Relaxed structures from a DFT study of the aqueous cleavage of the Zr-N bond of ZrF3-NHZr(OH)3 (a cluster model of the oxidised surface of a nitride of Zr) by water; 3 further explicit waters, hydrolysis

They can include metastable forms and fragments. Learned potentials proposed many of the starting structures.

The reactants' complex (3 F, 12 H, 1 N, 7 O and 2 Zr atoms, singlet), relaxed in B3LYP-D4 in a continuum of water:
25
pbc="F F F"
O 0.011 1.287 -2.846
Zr 0.649 0.253 -1.257
O 1.039 -1.491 -0.214
O 2.427 1.1 -0.969
N -0.274 1.485 0.366
Zr -0.91 0.664 2.421
F -1.426 -0.13 4.189
F 0.651 1.675 3.19
F -2.198 2.17 2.577
O 0.664 -0.96 2.26
O -1.478 -0.646 -1.204
O 1.164 -1.247 -2.97
O -2.06 -0.648 1.317
H -0.474 1.045 -3.646
H 0.712 -2.365 -0.465
H 3.098 0.976 -0.284
H 0.327 2.296 0.541
H -1.799 -0.715 -0.242
H 1.522 -0.798 2.682
H -1.138 1.873 -0.031
H -2.159 -0.153 -1.687
H 1.771 -1.987 -2.808
H 1.355 -0.917 -3.863
H 0.854 -1.249 1.297
H -2.329 -1.519 1.644

The products' complex (3 F, 12 H, 1 N, 7 O and 2 Zr atoms, singlet), relaxed in B3LYP-D4 in a continuum of water:
25
pbc="F F F"
O 1.51 0.705 0.888
Zr -0.366 1.317 0.965
O -0.298 3.237 0.38
O -0.615 1.614 2.916
N -2.757 1.409 0.774
Zr 1.973 -2.327 -1.374
F 2.109 -3.317 -3.087
F 3.239 -3.634 -0.534
F 0.461 -1.24 -2.244
O 3.059 -0.704 -0.946
O -0.641 0.922 -1.295
O -0.959 -0.863 0.954
O 0.615 -2.72 0.095
H 2.104 0.243 0.256
H -0.17 3.592 -0.51
H -1.316 1.954 3.488
H -3.253 0.755 1.386
H -0.234 0.099 -1.676
H -3.088 1.227 -0.177
H -3.093 2.344 1.023
H -0.407 1.649 -1.893
H -0.333 -1.595 0.625
H -1.861 -1.173 0.787
H 3.497 -0.132 -1.594
H 0.825 -3.361 0.792

A reactant or product on its own (3 F, 1 H, 1 O and 1 Zr atoms, singlet), relaxed in B3LYP-D4 in a continuum of water:
6
pbc="F F F"
O -1.474 0.096 0.228
Zr 0.458 0.01 0.073
F 1.011 0.741 -1.642
F 1.195 1.028 1.56
F 1.011 -1.855 0.183
H -2.202 -0.02 -0.401
